Relaxed point defects in NiK2Te2 (Immm)

Each is one defect in a periodic cell, named by the atoms that it adds and removes. Nearby atoms may have rearranged, and its site needn't be the most stable one. Unless it was free, the lattice is the bulk crystal's, which may come from another functional.

One K vacancy (K37Ni19Te38, charge -1), relaxed in r2SCAN+rVV10:
94
Lattice="5.0959 -3.9185 -13.3732 -10.1918 0 -11.4627 5.0959 11.7555 -9.5523" pbc="T T T"
Ni -0.024 7.792 -30.558
K 3.062 7.85 -28.667
Te -0.009 6.15 -28.618
K -2.047 3.862 -26.693
K 2 3.892 -26.714
Ni 0.002 7.85 -26.748
K -3.066 7.84 -24.85
Te 0.009 1.631 -24.831
Te -0.004 6.187 -24.828
K 3.071 7.845 -24.826
K 7.111 7.804 -24.82
Te 0.005 9.516 -24.837
Te -5.141 -2.325 -22.928
Ni 0.047 -0.003 -22.913
Te -5.13 2.317 -22.946
K -2.037 3.872 -22.944
K 2.018 3.891 -22.918
Te 5.079 5.561 -22.924
Ni 0.004 7.849 -22.922
K -3.022 -0.001 -21.458
Te 0.023 -1.677 -21
Te 0.025 1.663 -20.994
Ni 5.095 3.902 -21.002
Ni -5.105 3.952 -21.022
Te 0.009 6.18 -21.012
K -3.068 7.837 -21.008
K 7.106 7.807 -21.028
K 3.08 7.855 -21.018
Te 0.007 9.518 -21.015
Te -5.086 -2.256 -19.133
Ni 0.007 -0.007 -19.095
Te 5.1 2.244 -19.07
Te -5.069 2.252 -19.142
K -2.021 3.905 -19.112
K 2.029 3.906 -19.073
K 8.157 3.898 -19.063
Te -5.084 5.593 -19.089
Te 5.086 5.597 -19.128
Ni 0.002 7.848 -19.106
Te -5.103 10.04 -19.082
K -3.076 -0.002 -17.315
Te -0.005 -1.677 -17.184
K -7.101 0.022 -17.201
K 3.08 -0.011 -17.161
Te -0.001 1.653 -17.18
Ni -5.07 3.905 -17.202
Ni 5.068 3.951 -17.199
Te -0.003 6.18 -17.2
K -3.081 7.842 -17.172
K 7.13 7.835 -17.213
K 3.072 7.852 -17.211
Te -0.009 9.516 -17.2
Te 5.048 -2.319 -15.259
Ni 0.016 -0.011 -15.273
Te -5.062 2.236 -15.299
Te 5.046 2.314 -15.277
K -2.021 3.906 -15.274
K 2.007 3.938 -15.275
Te -5.074 5.577 -15.293
Te 5.085 5.625 -15.307
Ni -0.01 7.843 -15.29
Te 5.107 10.081 -15.296
K -8.117 3.911 -14.842
Te 0.039 -1.662 -13.358
K -3.047 0.023 -13.393
K 3.193 -0.004 -13.367
K -7.133 0.058 -13.351
Te 0.049 1.654 -13.367
Ni -5.048 3.912 -13.38
Ni 5.057 3.98 -13.38
Te -0.009 6.173 -13.382
K 3.067 7.838 -13.383
Te -0.022 9.496 -13.374
Te -5.08 2.282 -11.46
K -2.008 3.911 -11.457
K 2.02 3.941 -11.45
Te 5.097 5.626 -11.457
Ni -0.003 7.824 -11.462
Te 5.093 10.049 -11.471
Ni 0.026 0.005 -11.448
K -7.137 0.05 -9.59
K -3.067 0.033 -9.566
K 3.102 0.011 -9.578
Te 0.008 -1.651 -9.538
Te 0.022 1.677 -9.536
Te 0.013 6.159 -9.54
K 3.075 7.828 -9.532
Ni 5.058 11.688 -9.543
Ni 0.017 0.014 -7.624
K -2.008 3.908 -7.623
K 2.043 3.911 -7.522
K -3.06 0.005 -5.737
Te 0.02 1.67 -5.69
Ni -0.021 -0.032 -3.813
